Relaxed surfaces of Hf3TiN4 (R-3m)

Miller indices refer to the conventional cell with roughly a = 3.2 Å, c = 30.8 Å. A slab's termination, or an adsorbate's site, needn't be the most stable one. Unless it was free, the lattice is the bulk crystal's, which may come from another functional.

A (01-18) slab with Hf2N4 beyond the crystal's formula (Hf32N44Ti10), relaxed in r2SCAN:
86
Lattice="3.1613 0 0 0 25.1872 0 0 0 26.2559" pbc="T T F"
N 1.581 7.964 7.432
N 1.581 11.075 7.509
N 1.581 4.981 7.569
Hf 0 6.279 7.562
Hf 0 9.504 7.641
N 1.581 14.164 7.608
N 1.581 17.09 7.576
Hf 0 18.711 7.565
N 1.581 20.039 7.565
Hf 0 12.666 7.732
Ti 0 15.6 7.824
Hf 1.581 4.439 9.548
Hf 1.581 20.569 9.526
N 0 6.191 9.686
N 0 9.464 9.749
N 0 18.862 9.702
N 0 0.012 9.825
N 0 2.96 9.788
Hf 1.581 7.876 9.777
N 0 12.621 9.834
N 0 15.626 9.813
Hf 1.581 17.197 9.82
N 0 22.113 9.752
Hf 1.581 11.032 9.873
Ti 1.581 14.154 9.879
Hf 1.581 23.71 9.914
Ti 1.581 1.457 10.032
N 1.581 4.634 11.931
N 1.581 20.453 11.878
N 1.581 1.457 11.996
Hf 0 3.056 12.04
Hf 0 6.201 11.951
N 1.581 7.808 12.025
Hf 0 9.443 11.992
Ti 0 12.546 12.006
Hf 0 15.641 11.993
Hf 0 18.882 11.997
N 1.581 23.618 11.972
N 1.581 11.024 12.091
N 1.581 14.065 12.054
N 1.581 17.272 12.067
Hf 0 22.015 12.082
Ti 0 25.152 12.111
Ti 1.581 23.531 14.145
Hf 1.581 1.482 14.174
N 0 6.225 14.189
N 0 9.431 14.202
Ti 1.581 10.951 14.25
N 0 12.472 14.165
N 0 15.688 14.231
Hf 1.581 20.441 14.216
Hf 1.581 4.615 14.259
Hf 1.581 7.855 14.262
Hf 1.581 14.054 14.264
Hf 1.581 17.295 14.305
N 0 18.863 14.325
N 0 22.04 14.26
N 0 25.065 14.283
N 0 3.043 14.378
Ti 0 22.039 16.224
Hf 0 24.974 16.342
Hf 0 6.299 16.436
N 1.581 7.87 16.443
Ti 0 9.343 16.377
N 1.581 10.876 16.421
Hf 0 12.465 16.383
N 1.581 23.484 16.431
N 1.581 1.384 16.503
N 1.581 14.033 16.507
Hf 0 15.62 16.479
N 1.581 20.536 16.468
N 1.581 4.635 16.554
N 1.581 17.305 16.57
Hf 0 2.928 16.73
Hf 0 19.058 16.708
Ti 1.581 7.897 18.432
Hf 1.581 10.83 18.523
N 0 9.332 18.648
Hf 1.581 13.993 18.615
N 0 3.458 18.691
Hf 1.581 4.785 18.691
N 0 6.406 18.68
N 0 12.421 18.747
Hf 1.581 17.218 18.694
N 0 18.515 18.686
N 0 15.533 18.824

A (01-18) slab with Hf4N6 beyond the crystal's formula (Hf28N38Ti8), relaxed in r2SCAN:
74
Lattice="3.1613 0 0 0 25.1872 0 0 0 26.2559" pbc="T T F"
N 1.581 7.889 7.443
N 1.581 4.94 7.487
Hf 0 6.246 7.483
Hf 0 9.549 7.538
N 1.581 10.836 7.602
Hf 1.581 4.402 9.457
N 0 6.179 9.611
Hf 1.581 11.288 9.617
N 0 2.917 9.727
Hf 1.581 7.855 9.701
N 0 9.52 9.667
N 0 18.828 9.766
N 0 21.993 9.786
N 0 25.108 9.787
N 0 12.74 9.886
N 0 15.688 9.869
Hf 1.581 20.389 9.928
Hf 1.581 23.614 9.926
Ti 1.581 1.378 9.96
Hf 1.581 17.218 9.984
Ti 1.581 14.202 10.106
N 1.581 4.629 11.791
N 1.581 1.445 11.924
Hf 0 6.212 11.891
N 1.581 7.862 11.866
Hf 0 9.509 11.949
N 1.581 11.06 11.937
Hf 0 3.048 11.968
N 1.581 20.446 12.015
N 1.581 23.606 11.999
Ti 0 12.554 12.098
N 1.581 14.061 12.113
N 1.581 17.239 12.108
Hf 0 18.843 12.135
Ti 0 25.145 12.055
Hf 0 15.637 12.165
Hf 0 22.035 12.16
Hf 1.581 1.461 14.095
Hf 1.581 4.654 14.121
N 0 6.257 14.148
Hf 1.581 7.86 14.091
N 0 9.436 14.143
N 0 3.051 14.241
Ti 1.581 10.942 14.158
Ti 1.581 23.538 14.201
N 0 12.437 14.319
Hf 1.581 13.987 14.307
Hf 1.581 20.448 14.288
N 0 22.051 14.332
N 0 25.077 14.257
N 0 15.635 14.39
Hf 1.581 17.284 14.365
N 0 18.867 14.465
Ti 0 9.295 16.15
Hf 0 3.108 16.327
Hf 0 6.278 16.272
Ti 0 22.119 16.296
Hf 0 25.07 16.33
N 1.581 7.808 16.387
N 1.581 10.756 16.37
N 1.581 1.503 16.47
N 1.581 4.669 16.49
N 1.581 20.579 16.528
N 1.581 23.576 16.468
Hf 0 12.209 16.638
N 1.581 13.976 16.589
Hf 0 15.642 16.555
N 1.581 17.318 16.645
Hf 0 19.094 16.798
N 0 12.66 18.654
Hf 1.581 13.948 18.718
N 0 15.607 18.813
Hf 1.581 17.25 18.773
N 0 18.557 18.768

A (01-18) slab with HfN4Ti beyond the crystal's formula (Hf28N40Ti10), relaxed in r2SCAN:
78
Lattice="3.1613 0 0 0 25.1872 0 0 0 24.0251" pbc="T T F"
N 1.581 20.951 7.441
N 1.581 13.893 7.544
N 1.581 16.615 7.501
Hf 0 22.241 7.465
N 1.581 23.903 7.453
N 1.581 7.764 7.575
N 1.581 10.867 7.555
Ti 0 15.496 7.637
Hf 0 0.263 7.713
N 1.581 1.756 7.654
N 1.581 4.659 7.671
Hf 0 12.458 7.702
Hf 0 6.185 7.791
Hf 0 9.312 7.77
Ti 0 3.191 7.924
Hf 1.581 17.269 9.434
Hf 1.581 20.386 9.402
N 0 18.836 9.604
N 0 22.097 9.608
N 0 15.605 9.655
N 0 0.105 9.834
N 0 12.545 9.824
Ti 1.581 14.009 9.773
Hf 1.581 23.75 9.77
Ti 1.581 1.589 9.915
N 0 3.086 9.943
N 0 6.224 9.907
N 0 9.388 9.915
Hf 1.581 10.976 9.92
Hf 1.581 4.642 9.971
Hf 1.581 7.81 9.956
N 1.581 20.447 11.737
Hf 0 15.651 11.843
N 1.581 17.252 11.759
N 1.581 14.07 11.904
Hf 0 18.843 11.876
Hf 0 22.039 11.892
N 1.581 23.607 11.95
Ti 0 12.542 12.013
Ti 0 25.135 12.013
N 1.581 1.476 12.076
Hf 0 3.045 12.133
Hf 0 6.241 12.149
N 1.581 11.014 12.121
Hf 0 9.433 12.182
N 1.581 4.637 12.288
N 1.581 7.832 12.266
Hf 1.581 14.108 14.105
N 0 15.696 14.11
Hf 1.581 17.274 14.069
N 0 18.86 14.118
Hf 1.581 20.441 14.054
N 0 21.997 14.082
Ti 1.581 23.494 14.111
N 0 12.539 14.201
N 0 24.979 14.191
Hf 1.581 1.334 14.255
Ti 1.581 11.075 14.252
N 0 2.987 14.417
N 0 6.247 14.421
N 0 9.478 14.37
Hf 1.581 4.697 14.623
Hf 1.581 7.815 14.592
Ti 0 21.893 16.101
Hf 0 18.899 16.234
Hf 0 12.626 16.323
Hf 0 15.772 16.255
Hf 0 24.821 16.312
Ti 0 9.587 16.388
N 1.581 17.32 16.45
N 1.581 20.425 16.354
N 1.581 23.327 16.371
N 1.581 8.469 16.524
N 1.581 11.191 16.481
N 1.581 14.216 16.47
N 1.581 1.18 16.572
Hf 0 2.842 16.56
N 1.581 4.133 16.584

A (01-18) slab with Hf4N6 beyond the crystal's formula (Hf28N38Ti8), relaxed in r2SCAN:
74
Lattice="3.1613 0 0 0 25.1872 0 0 0 24.0251" pbc="T T F"
N 1.581 7.959 7.402
N 1.581 11.097 7.46
N 1.581 20.248 7.487
N 1.581 4.983 7.581
Hf 0 6.276 7.552
Hf 0 9.51 7.609
N 1.581 14.194 7.592
N 1.581 17.16 7.552
Hf 0 18.693 7.648
Hf 0 21.959 7.571
N 1.581 23.235 7.59
Hf 0 12.685 7.694
Ti 0 15.64 7.816
Hf 1.581 4.443 9.563
Hf 1.581 23.768 9.602
N 0 6.2 9.698
Hf 1.581 7.89 9.727
N 0 22.012 9.681
N 0 0.048 9.805
N 0 2.972 9.837
N 0 9.461 9.759
Hf 1.581 11.035 9.799
N 0 12.63 9.818
Ti 1.581 14.154 9.842
N 0 15.621 9.848
Hf 1.581 17.191 9.829
N 0 18.782 9.766
Hf 1.581 20.364 9.823
Ti 1.581 1.46 10.059
N 1.581 4.62 11.897
N 1.581 7.827 11.946
Hf 0 22.033 11.934
N 1.581 23.622 11.93
Hf 0 6.203 11.981
Hf 0 9.47 11.993
N 1.581 11.048 12.016
Ti 0 12.542 12.013
N 1.581 14.036 12.009
Hf 0 15.613 12.032
Hf 0 18.88 12.044
Ti 0 25.135 12.013
N 1.581 1.461 12.095
Hf 0 3.05 12.091
N 1.581 17.257 12.079
N 1.581 20.464 12.128
Ti 1.581 23.624 13.967
Hf 1.581 4.72 14.202
Hf 1.581 7.893 14.196
N 0 9.462 14.177
Ti 1.581 10.929 14.183
N 0 12.454 14.208
Hf 1.581 14.049 14.226
N 0 22.111 14.188
N 0 25.036 14.221
N 0 3.071 14.344
N 0 6.301 14.259
N 0 15.623 14.266
Hf 1.581 17.193 14.298
N 0 18.883 14.327
Hf 1.581 1.316 14.423
Hf 1.581 20.641 14.462
Ti 0 9.444 16.209
Hf 0 12.398 16.331
N 1.581 1.848 16.435
Hf 0 6.39 16.377
N 1.581 10.89 16.433
Hf 0 15.574 16.416
N 1.581 20.101 16.444
Hf 0 3.124 16.454
N 1.581 4.836 16.538
N 1.581 7.924 16.473
Hf 0 18.808 16.473
N 1.581 13.987 16.565
N 1.581 17.124 16.623
